Relaxed crystal structures

Pt2SnO6 (P-31m), relaxed in r2SCAN:
{"group": "P-31m", "cell": {"a": 5.187, "c": 4.322}, "sites": [["Sn", "1a", 0, 0, 0], ["Pt", "2d", "1/3", "2/3", 0.5], ["O", "6k", 0.3445, 0, 0.255]]}

Rh2WO6 (P-31m), relaxed in r2SCAN:
{"group": "P-31m", "cell": {"a": 5.033, "c": 4.273}, "sites": [["W", "1a", 0, 0, 0], ["Rh", "2d", "1/3", "2/3", 0.5], ["O", "6k", 0.323, 0, 0.2468]]}

MgOs2O6 (C2/m), relaxed in r2SCAN:
{"group": "C2/m", "cell": {"a": 5.079, "b": 8.199, "c": 4.692, "beta": 91.59}, "sites": [["Mg", "2a", 0, 0, 0], ["Os", "4h", 0, 0.3507, 0.5], ["O", "4i", 0.3403, 0, 0.7672], ["O", "8j", 0.1696, 0.1723, 0.2818]]}

RuPt2P6 (P-31m), relaxed in r2SCAN:
{"group": "P-31m", "cell": {"a": 6.029, "c": 4.586}, "sites": [["Ru", "1a", 0, 0, 0], ["Pt", "2d", "1/3", "2/3", 0.5], ["P", "6k", 0.3692, 0, 0.1873]]}

Re2SiO6 (P-31m), relaxed in PBEsol:
{"group": "P-31m", "cell": {"a": 4.592, "c": 4.526}, "sites": [["Si", "1a", 0, 0, 0], ["Re", "2d", "1/3", "2/3", 0.5], ["O", "6k", 0.3119, 0, 0.2287]]}

GeRe2O6 (Pbcn), relaxed in r2SCAN:
{"group": "Pbcn", "cell": {"a": 13.978, "b": 5.583, "c": 4.642}, "sites": [["Ge", "4c", 0, 0.132, 0.25], ["Re", "8d", 0.337, 0.1113, 0.2623], ["O", "8d", 0.0762, 0.3638, 0.4206], ["O", "8d", 0.4245, 0.3802, 0.4264], ["O", "8d", 0.7487, 0.362, 0.3963]]}

GeRe2O6 (P42/mnm), relaxed in r2SCAN:
{"group": "P4_2/mnm", "cell": {"a": 4.701, "c": 8.477}, "sites": [["Ge", "2a", 0, 0, 0], ["Re", "4e", 0, 0, 0.3504], ["O", "4f", 0.2739, 0.2739, 0], ["O", "8j", 0.3074, 0.3074, 0.3353]]}
